Relaxed point defects in CoSi (P213)

Each is one defect in a periodic cell, named by the atoms that it adds and removes. Nearby atoms may have rearranged, and its site needn't be the most stable one. Unless it was free, the lattice is the bulk crystal's, which may come from another functional.

One interstitial Cl atom (ClCo32Si32), relaxed in r2SCAN with the lattice free:
65
Lattice="-8.8315 -0.0723 -0.0329 0.033 -0.0424 8.8602 8.9368 8.9633 8.8506" pbc="T T T"
Co -3.976 0.478 0.499
Si -4.86 0.256 2.626
Si -0.424 0.375 2.597
Cl -5.53 2.868 3.461
Co -6.452 1.207 3.936
Co -1.674 1.725 3.951
Si 0.439 2.583 3.98
Si -3.569 2.72 4.378
Si -1.605 4.098 4.817
Co -8.436 0.252 4.907
Co -3.973 0.424 4.886
Si 2.786 4.393 5.088
Si -6.998 1.7 6.17
Co -0.413 2.636 6.161
Si -2.533 1.681 6.297
Co -4.791 2.645 6.274
Si 1.793 6.306 6.265
Si -4.826 0.338 7.033
Si -0.34 4.834 7.014
Si -0.402 0.353 7.066
Co -2.55 3.949 7.054
Co 1.821 3.972 7.075
Si 4.159 4.92 7.116
Co -1.661 6.203 8.338
Co -6.137 1.66 8.357
Co -1.699 1.712 8.406
Si -3.903 2.575 8.373
Si 0.456 2.601 8.401
Co 2.748 6.249 8.352
Si 0.472 7.088 8.406
Si 4.924 7.155 8.412
Si -1.703 4.002 9.219
Si 2.647 4.096 9.171
Co -3.798 4.924 9.228
Co 0.497 4.911 9.23
Si 2.698 8.501 9.226
Co 0.443 0.403 9.276
Si 7.113 8.549 9.264
Co -4.826 2.839 10.358
Co -0.388 7.106 10.543
Co 4.07 7.179 10.535
Si 1.769 1.714 10.572
Co -0.397 2.644 10.573
Si 1.887 6.247 10.56
Si 6.335 6.333 10.618
Si -2.59 1.793 10.659
Co 1.748 4.064 11.366
Si -0.352 4.839 11.41
Si 4.234 5.086 11.369
Co 1.763 8.317 11.427
Co -2.57 3.957 11.515
Co 6.265 8.484 11.514
Co 2.795 6.2 12.748
Co -1.645 6.171 12.767
Si 0.496 7.014 12.817
Si 4.956 7.143 12.87
Co 0.616 4.85 13.694
Si 2.652 8.264 13.736
Si 7.137 8.498 13.68
Co 5.043 4.986 13.776
Co -0.366 7.066 15.006
Si 6.341 6.288 15.093
Co 4.074 7.102 15.051
Co 1.852 8.387 15.951
Co 6.278 8.448 15.959
